Relaxed structures: YTi3Pd12

One point defect at a time was put into YTi3Pd12: Ti vacancy (site 2 of 2); Pd vacancy (site 5 of 5); B interstitial. The perfect cell has 32 atoms. Its lattice was held, and the atoms relaxed.

YTi3Pd12 (P4/mmm), relaxed in r2SCAN:
{"group": "P4/mmm", "cell": {"a": 3.945, "c": 15.76}, "sites": [["Pd", "1c", 0.5, 0.5, 0], ["Pd", "1d", 0.5, 0.5, 0.5], ["Pd", "2h", 0.5, 0.5, 0.2577], ["Pd", "4i", 0, 0.5, 0.1373], ["Pd", "4i", 0, 0.5, 0.3789], ["Ti", "1b", 0, 0, 0.5], ["Ti", "2g", 0, 0, 0.2534], ["Y", "1a", 0, 0, 0]]}

YTi3Pd12 (P4/mmm), relaxed in PBEsol:
{"group": "P4/mmm", "cell": {"a": 3.916, "c": 15.65}, "sites": [["Pd", "1c", 0.5, 0.5, 0], ["Pd", "1d", 0.5, 0.5, 0.5], ["Pd", "2h", 0.5, 0.5, 0.2573], ["Pd", "4i", 0, 0.5, 0.1367], ["Pd", "4i", 0, 0.5, 0.3787], ["Ti", "1b", 0, 0, 0.5], ["Ti", "2g", 0, 0, 0.2532], ["Y", "1a", 0, 0, 0]]}

A neutral Ti vacancy (site 2 of 2) in YTi3Pd12 (P4/mmm), 32-atom cell, relaxed in r2SCAN:
{"group": "I4mm", "cell": {"a": 5.579, "c": 31.519}, "sites": [["Pd", "4b", 0, 0.5, 0.129], ["Pd", "4b", 0, 0.5, 0.2499], ["Pd", "4b", 0, 0.5, 0.3713], ["Pd", "4b", 0, 0.5, 0.4996], ["Pd", "8c", 0.2485, 0.2485, 0.0695], ["Pd", "8c", 0.2497, 0.2497, 0.4315], ["Pd", "8c", 0.2498, 0.2498, 0.6893], ["Pd", "8c", 0.2499, 0.2499, 0.8106], ["Ti", "2a", 0, 0, 0.2492], ["Ti", "2a", 0, 0, 0.372], ["Ti", "2a", 0, 0, 0.6264], ["Ti", "2a", 0, 0, 0.7442], ["Ti", "2a", 0, 0, 0.8734], ["Y", "2a", 0, 0, 0.0007], ["Y", "2a", 0, 0, 0.504]]}

A neutral Ti vacancy (site 2 of 2) in YTi3Pd12 (P4/mmm), 32-atom cell, relaxed in PBEsol:
{"group": "I4mm", "cell": {"a": 5.538, "c": 31.301}, "sites": [["Pd", "4b", 0, 0.5, 0.1288], ["Pd", "4b", 0, 0.5, 0.2498], ["Pd", "4b", 0, 0.5, 0.3714], ["Pd", "4b", 0, 0.5, 0.4998], ["Pd", "8c", 0.2486, 0.2486, 0.0694], ["Pd", "8c", 0.2498, 0.2498, 0.4318], ["Pd", "8c", 0.2499, 0.2499, 0.689], ["Pd", "8c", 0.2499, 0.2499, 0.8105], ["Ti", "2a", 0, 0, 0.249], ["Ti", "2a", 0, 0, 0.3724], ["Ti", "2a", 0, 0, 0.6265], ["Ti", "2a", 0, 0, 0.7449], ["Ti", "2a", 0, 0, 0.8734], ["Y", "2a", 0, 0, 0.0008], ["Y", "2a", 0, 0, 0.5037]]}

A neutral Pd vacancy (site 5 of 5) in YTi3Pd12 (P4/mmm), 32-atom cell, relaxed in r2SCAN:
31
Lattice="-3.945 3.945 0 -3.945 -3.945 0 3.945 0 15.7597" pbc="T T T"
Pd -5.911 -1.973 0.013
Pd -1.979 -1.973 0.013
Y -3.945 0.013 0.012
Y -3.945 3.932 0.012
Pd -3.945 -1.973 2.169
Pd -5.918 0 2.204
Pd -1.973 0 2.204
Pd -3.945 1.973 2.239
Ti -3.945 -0.029 4.02
Ti 0 0.029 4.02
Pd -2.062 -1.973 4.123
Pd -1.883 1.973 4.123
Pd -5.918 0 5.973
Pd -1.973 0 5.973
Pd -3.945 1.973 5.973
Pd -2.064 -1.973 7.825
Pd -1.881 1.973 7.825
Ti -3.945 -0.042 7.856
Ti 0 0.042 7.856
Pd 0 -1.973 9.71
Pd -1.973 0 9.751
Pd 1.973 0 9.751
Pd 0 1.973 9.791
Pd -1.953 -1.973 11.679
Pd -1.992 1.973 11.679
Ti -3.945 0.009 11.756
Ti 0 -0.009 11.756
Pd 0 -1.973 13.602
Pd -1.973 0 13.591
Pd 1.973 0 13.591
Pd 0 1.973 13.579

A neutral Pd vacancy (site 5 of 5) in YTi3Pd12 (P4/mmm), 32-atom cell, relaxed in PBEsol:
31
Lattice="-3.916 3.916 0 -3.916 -3.916 0 3.916 0 15.6504" pbc="T T T"
Pd -5.868 -1.958 0.013
Pd -1.964 -1.958 0.013
Y -3.916 0.011 0.011
Y -3.916 3.905 0.011
Pd -3.916 -1.958 2.15
Pd -5.874 0 2.177
Pd -1.958 0 2.177
Pd -3.916 1.958 2.206
Ti -3.916 -0.026 3.991
Ti 0 0.026 3.991
Pd -2.034 -1.958 4.083
Pd -1.882 1.958 4.083
Pd -5.874 0 5.928
Pd -1.958 0 5.928
Pd -3.916 1.958 5.929
Pd -2.035 -1.958 7.775
Ti -3.916 -0.039 7.798
Ti 0 0.039 7.798
Pd -1.881 1.958 7.775
Pd 0 -1.958 9.655
Pd -1.958 0 9.688
Pd 1.958 0 9.688
Pd 0 1.958 9.718
Pd -1.944 -1.958 11.606
Pd -1.972 1.958 11.606
Ti -3.916 0.007 11.677
Ti 0 -0.007 11.677
Pd 0 -1.958 13.514
Pd -1.958 0 13.507
Pd 1.958 0 13.507
Pd 0 1.958 13.498

A neutral B interstitial in YTi3Pd12 (P4/mmm), 32-atom cell, relaxed in r2SCAN:
{"group": "I4mm", "cell": {"a": 5.579, "c": 31.519}, "sites": [["B", "2a", 0, 0, 0.0607], ["Pd", "2a", 0, 0, 0.1297], ["Pd", "2a", 0, 0, 0.2505], ["Pd", "2a", 0, 0, 0.3707], ["Pd", "2a", 0, 0, 0.4992], ["Pd", "2a", 0, 0, 0.6305], ["Pd", "2a", 0, 0, 0.7504], ["Pd", "2a", 0, 0, 0.871], ["Pd", "2a", 0, 0, 0.9944], ["Pd", "8c", 0.2418, 0.2418, 0.5686], ["Pd", "8c", 0.2487, 0.2487, 0.4305], ["Pd", "8c", 0.2498, 0.2498, 0.1903], ["Pd", "8c", 0.2498, 0.2498, 0.8108], ["Ti", "4b", 0, 0.5, 0.1318], ["Ti", "4b", 0, 0.5, 0.252], ["Ti", "4b", 0, 0.5, 0.3719], ["Y", "4b", 0, 0.5, 0.4978]]}

A neutral B interstitial in YTi3Pd12 (P4/mmm), 32-atom cell, relaxed in PBEsol:
{"group": "I4mm", "cell": {"a": 5.538, "c": 31.301}, "sites": [["B", "2a", 0, 0, 0.0611], ["Pd", "2a", 0, 0, 0.1298], ["Pd", "2a", 0, 0, 0.2505], ["Pd", "2a", 0, 0, 0.3708], ["Pd", "2a", 0, 0, 0.499], ["Pd", "2a", 0, 0, 0.6303], ["Pd", "2a", 0, 0, 0.7504], ["Pd", "2a", 0, 0, 0.8712], ["Pd", "2a", 0, 0, 0.9946], ["Pd", "8c", 0.2413, 0.2413, 0.5682], ["Pd", "8c", 0.2487, 0.2487, 0.4308], ["Pd", "8c", 0.2498, 0.2498, 0.8109], ["Pd", "8c", 0.2499, 0.2499, 0.1902], ["Ti", "4b", 0, 0.5, 0.1314], ["Ti", "4b", 0, 0.5, 0.2519], ["Ti", "4b", 0, 0.5, 0.3721], ["Y", "4b", 0, 0.5, 0.4979]]}
